Relaxed structures from a DFT study of N on O's site in Ga2O3 (C2/m)

They can include metastable forms and reference structures, such as a clean host or a free molecule. Learned potentials proposed many of the starting structures, and made any amorphous part.

A periodic cell (Ga68NO101, charge -1), relaxed in HSE06:
170
Lattice="-3.3507 -4.5598 -11.2842 -1.3888 -12.1593 5.641 -10.8679 6.0797 -5.6454" pbc="T T T"
Ga -13.52 1.515 -15.273
O -13.072 -4.56 -13.496
O -13.076 -1.527 -13.495
O -13.085 1.505 -13.495
Ga -10.182 0.002 -12.951
Ga -10.181 -3.039 -12.947
O -9.189 -4.556 -12.657
O -9.193 -1.522 -12.659
Ga -13.4 -6.083 -12.333
Ga -13.42 -3.043 -12.335
Ga -13.423 -0.007 -12.334
O -11.521 -6.073 -11.652
O -5.386 -4.558 -11.652
O -11.525 -3.039 -11.653
O -11.527 -0.011 -11.656
O -13.564 -7.599 -10.928
O -7.439 -6.075 -10.922
O -13.581 -4.551 -10.934
O -7.44 -3.041 -10.918
O -13.581 -1.522 -10.928
Ga -11.689 1.527 -10.255
Ga -11.689 -10.634 -10.231
Ga -11.685 -7.599 -10.191
Ga -5.553 -6.079 -10.241
Ga -11.688 -4.562 -10.234
Ga -5.544 -3.038 -10.243
Ga -11.685 -1.517 -10.249
O -9.756 -7.598 -9.936
O -3.642 -6.084 -9.915
O -9.77 -4.558 -9.915
O -9.772 -1.521 -9.915
O -9.778 1.516 -9.913
Ga -8.779 -9.12 -9.607
Ga -8.778 -6.076 -9.608
Ga -8.782 -3.04 -9.619
Ga -8.784 0.001 -9.628
O -12.033 -12.166 -9.085
O -12.049 -9.14 -9.08
O -5.889 -7.602 -9.091
O -12.047 -6.055 -9.083
O -5.874 -4.554 -9.087
O -12.03 -3.03 -9.089
O -5.878 -1.522 -9.078
O -12.027 0.003 -9.09
O -12.039 3.041 -9.086
O -8.231 -9.161 -7.864
O -8.23 -6.037 -7.865
O -8.327 0.004 -7.851
O -8.314 -12.17 -7.846
O -8.312 -3.026 -7.849
Ga -5.443 -10.646 -7.31
Ga -11.506 -9.081 -7.29
Ga -5.473 -7.604 -7.305
Ga -11.504 -6.115 -7.292
Ga -5.439 -4.56 -7.307
Ga -11.565 -3.037 -7.314
Ga -5.425 -1.521 -7.302
Ga -11.568 0.004 -7.317
Ga -11.568 3.043 -7.318
O -4.446 -12.164 -7.023
O -10.567 -10.663 -7.025
O -4.466 -9.118 -7.022
N -10.529 -7.598 -6.969
O -4.469 -6.091 -7.017
O -10.564 -4.533 -7.029
O -4.443 -3.043 -7.016
O -10.579 -1.512 -7.025
O -10.58 1.523 -7.022
O -10.583 4.558 -7.003
Ga -8.669 -13.679 -6.684
Ga -8.663 -10.639 -6.687
Ga -8.696 -7.598 -6.739
Ga -8.66 -4.557 -6.689
Ga -2.526 -3.046 -6.694
Ga -8.665 -1.516 -6.69
Ga -8.666 1.524 -6.696
O -6.771 -13.689 -6.008
O -6.765 -10.667 -5.999
O -12.925 -9.148 -6.005
O -6.81 -7.601 -6.006
O -12.922 -6.052 -6.006
O -6.763 -4.532 -5.998
O -6.77 -1.507 -6.007
O -6.775 1.52 -6.004
O -8.825 -12.18 -5.275
O -8.8 -6.012 -5.251
O -2.718 -4.577 -5.282
O -8.822 -3.019 -5.279
O -2.7 -1.518 -5.284
O -8.829 0.004 -5.284
O -8.832 3.034 -5.284
O -8.801 -9.188 -5.249
Ga -6.934 -12.162 -4.598
Ga -6.954 -9.124 -4.592
Ga -13.06 -7.601 -4.623
Ga -6.954 -6.071 -4.591
Ga -6.935 -3.034 -4.596
Ga -6.937 0.002 -4.599
Ga -6.946 3.042 -4.599
O -5.02 -15.2 -4.278
O -5.021 -12.165 -4.273
O -5.038 -9.117 -4.276
O -5.041 -6.079 -4.271
O -11.162 -4.559 -4.275
O -5.023 -3.028 -4.269
O -11.155 -1.525 -4.282
O -5.026 0.005 -4.265
O -11.159 1.516 -4.282
O -11.176 -7.601 -4.187
Ga -4.031 -13.682 -3.982
Ga -4.048 -10.637 -3.985
Ga -10.171 -9.121 -4
Ga -4.053 -7.597 -3.982
Ga -10.168 -6.082 -4.001
Ga -4.052 -4.558 -3.982
Ga -10.168 -3.045 -3.989
Ga -4.029 -1.513 -3.98
Ga -10.172 -0.004 -3.988
Ga -10.174 3.036 -3.987
O -7.259 -10.652 -3.427
O -7.284 -7.598 -3.434
O -7.262 -4.543 -3.427
O -7.278 -1.512 -3.437
O -7.283 1.52 -3.44
O -3.59 -13.681 -2.207
O -3.604 -10.628 -2.209
O -9.714 -9.123 -2.213
O -3.597 -7.595 -2.207
O -9.711 -6.076 -2.215
O -3.594 -4.559 -2.207
O -9.712 -3.04 -2.213
O -3.585 -1.516 -2.203
O -3.589 1.521 -2.201
Ga -6.815 -10.642 -1.655
Ga -6.831 -7.595 -1.661
Ga -6.824 -4.552 -1.651
Ga -6.828 -1.516 -1.659
O -5.828 -12.161 -1.363
O -5.843 -9.113 -1.367
O -5.841 -6.077 -1.368
O -11.961 -4.563 -1.381
O -5.833 -3.032 -1.376
Ga -3.91 -12.157 -1.053
Ga -10.056 -7.597 -1.065
Ga -10.045 -4.561 -1.052
Ga -3.931 -9.115 -1.045
Ga -3.931 -6.076 -1.045
Ga -3.927 -3.037 -1.045
Ga -3.926 0.001 -1.043
O -2.042 -9.108 -0.371
O -8.172 -7.601 -0.365
O -2.04 -6.079 -0.372
O -8.167 -4.559 -0.362
O -2.04 -3.041 -0.369
O -4.099 -10.621 0.363
O -4.093 -7.595 0.364
O -10.223 -6.087 0.35
O -4.092 -4.561 0.361
Ga -2.204 -10.649 1.034
Ga -2.199 -7.607 1.038
Ga -2.205 -4.564 1.041
O -6.423 -9.114 1.376
O -6.421 -6.078 1.373
Ga -5.431 -10.632 1.664
Ga -5.432 -7.595 1.668
O -2.556 -12.162 2.202
O -2.539 -9.125 2.198
O -2.527 -6.09 2.194
Ga -2.084 -12.161 3.97
Ga -2.083 -9.124 3.974

A periodic cell (Ga68NO101, net moment 1 μB), relaxed in HSE06:
170
Lattice="-3.3507 -4.5598 -11.2842 -1.3888 -12.1593 5.641 -10.8679 6.0797 -5.6454" pbc="T T T"
Ga -13.521 1.521 -15.266
O -13.065 -4.554 -13.497
O -13.066 -1.519 -13.491
O -13.073 1.518 -13.491
Ga -10.179 -3.04 -12.949
Ga -10.177 -0.003 -12.948
O -9.186 -4.558 -12.664
O -9.189 -1.523 -12.659
Ga -13.397 -6.077 -12.343
Ga -13.406 -3.038 -12.333
Ga -13.405 0.001 -12.332
O -11.517 -6.082 -11.673
O -5.39 -4.557 -11.645
O -11.517 -3.042 -11.649
O -11.516 -0.007 -11.65
O -13.569 -7.6 -10.937
O -7.437 -6.078 -10.927
O -13.567 -4.556 -10.928
O -7.439 -3.038 -10.92
O -13.569 -1.522 -10.921
Ga -11.67 -7.606 -10.261
Ga -11.676 -4.557 -10.252
Ga -11.683 -10.64 -10.242
Ga -5.551 -6.074 -10.241
Ga -5.556 -3.037 -10.227
Ga -11.683 -1.521 -10.236
Ga -11.676 1.522 -10.248
O -9.757 -7.607 -9.929
O -3.641 -6.078 -9.914
O -9.763 -4.562 -9.924
O -9.771 -1.524 -9.913
O -9.764 1.517 -9.914
Ga -8.774 -9.125 -9.624
Ga -8.778 -6.083 -9.63
Ga -8.782 -3.042 -9.623
Ga -8.784 -0.004 -9.624
O -12.025 -12.159 -9.083
O -12.019 -9.12 -9.091
O -5.893 -7.591 -9.083
O -11.991 -6.086 -9.122
O -5.895 -4.559 -9.079
O -12.021 -3.045 -9.079
O -5.891 -1.516 -9.069
O -12.017 0.003 -9.084
O -12.012 3.049 -9.092
O -8.294 -9.135 -7.856
O -8.315 -6.082 -7.857
O -8.324 -12.165 -7.846
O -8.32 -3.04 -7.85
O -8.332 -0.003 -7.847
Ga -11.517 -6.103 -7.352
Ga -5.429 -13.656 -7.26
Ga -5.439 -10.627 -7.304
Ga -11.559 -9.128 -7.314
Ga -5.437 -7.594 -7.307
Ga -5.441 -4.561 -7.304
Ga -11.572 -3.055 -7.3
Ga -5.433 -1.518 -7.295
Ga -11.562 -0.003 -7.311
Ga -11.564 3.041 -7.316
O -10.53 -7.631 -7.057
O -4.442 -12.139 -7.004
O -10.569 -10.648 -7.024
O -4.449 -9.112 -7.016
O -4.451 -6.078 -7.012
O -10.564 -4.565 -7.033
O -4.457 -3.044 -7.014
O -10.586 -1.53 -7.014
O -10.579 1.52 -7.019
O -10.58 4.564 -7.019
Ga -8.668 -13.679 -6.684
Ga -8.661 -10.644 -6.691
Ga -8.647 -7.611 -6.702
Ga -8.66 -4.564 -6.696
Ga -2.544 -3.043 -6.677
Ga -8.67 -1.523 -6.693
Ga -8.668 1.519 -6.69
N -12.928 -6.256 -6.11
O -6.781 -13.676 -5.989
O -6.774 -10.645 -6.002
O -12.903 -9.155 -6.023
O -6.778 -7.597 -6.008
O -6.783 -4.562 -6.006
O -6.783 -1.52 -6.005
O -6.78 1.519 -6.004
O -8.828 -12.162 -5.277
O -8.82 -9.129 -5.283
O -8.836 -6.076 -5.285
O -2.704 -4.572 -5.277
O -8.84 -3.044 -5.284
O -2.732 -1.566 -5.274
O -8.834 -0.001 -5.284
O -8.831 3.042 -5.282
Ga -6.943 -12.158 -4.587
Ga -6.943 -9.12 -4.596
Ga -13.061 -7.592 -4.614
Ga -6.95 -6.079 -4.596
Ga -6.952 -3.042 -4.597
Ga -6.947 -0.001 -4.6
Ga -6.949 3.041 -4.597
O -5.031 -15.2 -4.282
O -5.028 -12.16 -4.27
O -5.035 -9.112 -4.279
O -11.143 -7.615 -4.254
O -5.037 -6.081 -4.267
O -11.201 -4.565 -4.298
O -5.047 -3.05 -4.263
O -11.166 -1.517 -4.275
O -5.037 -0.004 -4.268
O -11.158 1.523 -4.276
Ga -4.038 -13.682 -3.99
Ga -4.047 -10.633 -3.993
Ga -10.157 -9.128 -3.98
Ga -4.044 -7.597 -3.98
Ga -10.185 -6.081 -3.995
Ga -4.046 -4.562 -3.984
Ga -10.189 -3.046 -3.997
Ga -4.053 -1.531 -3.98
Ga -10.172 0.002 -3.985
Ga -10.17 3.043 -3.982
O -7.279 -10.638 -3.433
O -7.288 -7.6 -3.439
O -7.294 -4.561 -3.439
O -7.29 -1.52 -3.444
O -7.286 1.52 -3.439
O -3.602 -13.695 -2.215
O -3.619 -10.611 -2.214
O -9.708 -9.123 -2.202
O -3.583 -7.594 -2.204
O -9.727 -6.072 -2.217
O -3.582 -4.557 -2.21
O -9.732 -3.043 -2.224
O -3.586 -1.518 -2.207
O -3.583 1.522 -2.202
Ga -6.825 -10.633 -1.659
Ga -6.83 -7.594 -1.664
Ga -6.823 -4.556 -1.669
Ga -6.82 -1.519 -1.675
O -5.836 -12.152 -1.361
O -5.844 -9.111 -1.362
O -5.837 -6.077 -1.377
O -11.97 -4.55 -1.385
O -5.834 -3.038 -1.381
Ga -3.93 -12.147 -1.065
Ga -10.057 -7.596 -1.056
Ga -3.927 -6.071 -1.051
Ga -10.055 -4.558 -1.055
Ga -3.923 -3.037 -1.052
Ga -3.93 -9.108 -1.046
Ga -3.926 0 -1.046
O -8.172 -7.593 -0.367
O -2.036 -6.079 -0.366
O -8.166 -4.558 -0.375
O -2.035 -3.038 -0.368
O -2.043 -9.139 -0.343
O -4.081 -10.618 0.395
O -4.088 -7.594 0.365
O -10.221 -6.076 0.355
O -4.085 -4.559 0.356
Ga -2.205 -7.565 1.045
Ga -2.199 -4.545 1.042
Ga -2.261 -10.556 1.163
O -6.426 -9.118 1.372
O -6.417 -6.082 1.367
Ga -5.451 -10.642 1.671
Ga -5.432 -7.602 1.664
O -2.548 -12.135 2.21
O -2.541 -6.06 2.205
O -2.56 -9.055 2.253
Ga -2.086 -12.154 3.99
